Relaxed crystal structures

TlInBr3 (P21/c), relaxed in r2SCAN+rVV10:
{"group": "P2_1/c", "cell": {"a": 7.441, "b": 9.045, "c": 12.039, "beta": 120.63}, "sites": [["Tl", "4e", 0.2951, 0.1337, 0.2513], ["In", "4e", 0.3439, 0.5982, 0.432], ["Br", "4e", 0.07, 0.0059, 0.7108], ["Br", "4e", 0.1478, 0.6891, 0.5422], ["Br", "4e", 0.5335, 0.6668, 0.9171]]}

TlBO3 (C2/c), relaxed in r2SCAN+rVV10:
{"group": "C2/c", "cell": {"a": 11.164, "b": 6.473, "c": 9.643, "beta": 111.56}, "sites": [["Tl", "4c", 0.25, 0.25, 0], ["Tl", "8f", 0.0866, 0.2574, 0.4979], ["B", "8f", 0.1189, 0.0378, 0.2449], ["B", "4e", 0, 0.6765, 0.25], ["O", "8f", 0.1238, 0.0962, 0.0994], ["O", "8f", 0.2206, 0.0904, 0.3862], ["O", "8f", 0.0526, 0.5667, 0.3912], ["O", "8f", 0.3936, 0.3088, 0.2597], ["O", "4e", 0, 0.1365, 0.25]]}

TlCO3 (R-3), relaxed in r2SCAN+rVV10:
{"group": "R-3", "cell": {"a": 4.996, "c": 19.926}, "sites": [["Tl", "3a", 0, 0, 0], ["Tl", "3b", 0, 0, 0.5], ["C", "6c", 0, 0, 0.2291], ["O", "18f", 0.2543, -0.0061, 0.2306]]}

TlBO3 (Pnma), relaxed in r2SCAN+rVV10:
{"group": "Pnma", "cell": {"a": 6.308, "b": 8.108, "c": 4.576}, "sites": [["Tl", "4a", 0, 0, 0], ["B", "4c", 0.1285, 0.25, 0.488], ["O", "4c", 0.036, 0.25, 0.2171], ["O", "8d", 0.1768, 0.1011, 0.6187]]}

TlAlO3 (Pnma), relaxed in r2SCAN+rVV10:
{"group": "Pnma", "cell": {"a": 5.289, "b": 7.485, "c": 5.179}, "sites": [["Tl", "4c", 0.0404, 0.25, 0.9876], ["Al", "4b", 0, 0, 0.5], ["O", "4c", 0.4661, 0.25, 0.0959], ["O", "8d", 0.292, 0.0508, 0.7052]]}

TlBO3 (Pnma), relaxed in r2SCAN+rVV10:
{"group": "Pnma", "cell": {"a": 5.625, "b": 5.173, "c": 7.375}, "sites": [["Tl", "4c", 0.7746, 0.25, 0.4001], ["B", "4c", 0.9463, 0.25, 0.7813], ["O", "4c", 0.9374, 0.25, 0.9646], ["O", "8d", 0.9278, 0.4779, 0.6824]]}
